Relaxed surfaces of IrCo (P-3m1)

Miller indices refer to the conventional cell with roughly a = 2.6 Å, c = 8.4 Å. A slab's termination, or an adsorbate's site, needn't be the most stable one. Unless it was free, the lattice is the bulk crystal's, which may come from another functional.

A (0001) slab (4 Co and 4 Ir atoms), relaxed in RPBE:
8
Lattice="2.6921 0 0 -1.3461 2.3314 0 0 0 28.9103" pbc="T T F"
Ir 0 1.554 7.185
Co 1.346 0.777 9.248
Co 0 1.554 11.197
Ir 1.346 0.777 13.304
Ir 0 1.554 15.606
Co 1.346 0.777 17.714
Co 0 1.554 19.662
Ir 1.346 0.777 21.726

A (0001) slab with H2O added as an adsorbate (16 Co, 2 H, 16 Ir and 1 O atoms), relaxed in RPBE with the first 24 atoms held:
35
Lattice="5.3842 0 0 -2.6921 4.6629 0 0 0 28.9103" pbc="T T F"
Ir 0 1.554 5.935
Ir 2.692 1.554 5.935
Ir -1.346 3.886 5.935
Ir 1.346 3.886 5.935
Co 1.346 0.777 7.998
Co 4.038 0.777 7.998
Co 0 3.109 7.998
Co 2.692 3.109 7.998
Co 0 1.554 9.947
Co 2.692 1.554 9.947
Co -1.346 3.886 9.947
Co 1.346 3.886 9.947
Ir 1.346 0.777 12.054
Ir 4.038 0.777 12.054
Ir 0 3.109 12.054
Ir 2.692 3.109 12.054
Ir 0 1.554 14.356
Ir 2.692 1.554 14.356
Ir -1.346 3.886 14.356
Ir 1.346 3.886 14.356
Co 1.346 0.777 16.464
Co 4.038 0.777 16.464
Co 0 3.109 16.464
Co 2.692 3.109 16.464
Co 0 1.554 18.414
Co 2.692 1.554 18.415
Co -1.346 3.886 18.414
Co 1.346 3.886 18.414
Ir 1.346 0.777 20.468
Ir 4.039 0.777 20.468
Ir 0 3.108 20.467
Ir 2.692 3.109 20.467
O 0 0.04 24.936
H -1.931 4.1 24.934
H 1.931 4.1 24.934

A (0001) slab with H2O added as an adsorbate (16 Co, 2 H, 16 Ir and 1 O atoms), relaxed in RPBE with the first 24 atoms held:
35
Lattice="5.3842 0 0 -2.6921 4.6629 0 0 0 28.9103" pbc="T T F"
Ir 0 1.554 5.935
Ir 2.692 1.554 5.935
Ir -1.346 3.886 5.935
Ir 1.346 3.886 5.935
Co 1.346 0.777 7.998
Co 4.038 0.777 7.998
Co 0 3.109 7.998
Co 2.692 3.109 7.998
Co 0 1.554 9.947
Co 2.692 1.554 9.947
Co -1.346 3.886 9.947
Co 1.346 3.886 9.947
Ir 1.346 0.777 12.054
Ir 4.038 0.777 12.054
Ir 0 3.109 12.054
Ir 2.692 3.109 12.054
Ir 0 1.554 14.356
Ir 2.692 1.554 14.356
Ir -1.346 3.886 14.356
Ir 1.346 3.886 14.356
Co 1.346 0.777 16.464
Co 4.038 0.777 16.464
Co 0 3.109 16.464
Co 2.692 3.109 16.464
Co 0 1.554 18.414
Co 2.692 1.554 18.413
Co -1.346 3.886 18.414
Co 1.346 3.887 18.416
Ir 1.346 0.777 20.467
Ir 4.038 0.779 20.468
Ir 0 3.109 20.467
Ir 2.693 3.109 20.467
H 1.726 4.564 24.21
O 4.081 0.663 24.709
H -0.522 0.982 25.188

A (0001) slab with NH3 added as an adsorbate (16 Co, 3 H, 16 Ir and 1 N atoms, net moment 0.3 μB), relaxed in RPBE with the first 24 atoms held:
36
Lattice="5.3842 0 0 -2.6921 4.6629 0 0 0 28.9103" pbc="T T F"
Ir 0 1.554 5.935
Ir 2.692 1.554 5.935
Ir -1.346 3.886 5.935
Ir 1.346 3.886 5.935
Co 1.346 0.777 7.998
Co 4.038 0.777 7.998
Co 0 3.109 7.998
Co 2.692 3.109 7.998
Co 0 1.554 9.947
Co 2.692 1.554 9.947
Co -1.346 3.886 9.947
Co 1.346 3.886 9.947
Ir 1.346 0.777 12.054
Ir 4.038 0.777 12.054
Ir 0 3.109 12.054
Ir 2.692 3.109 12.054
Ir 0 1.554 14.356
Ir 2.692 1.554 14.356
Ir -1.346 3.886 14.356
Ir 1.346 3.886 14.356
Co 1.346 0.777 16.464
Co 4.038 0.777 16.464
Co 0 3.109 16.464
Co 2.692 3.109 16.464
Co 0.021 1.542 18.424
Co 2.671 1.542 18.424
Co -1.346 3.91 18.424
Co 1.346 3.886 18.389
Ir 4.038 0.771 20.445
Ir 0.006 3.112 20.445
Ir 2.686 3.112 20.445
Ir 1.346 0.777 20.593
N 1.346 0.777 22.836
H 0.509 1.26 23.167
H 2.183 1.26 23.167
H -1.346 4.474 23.167
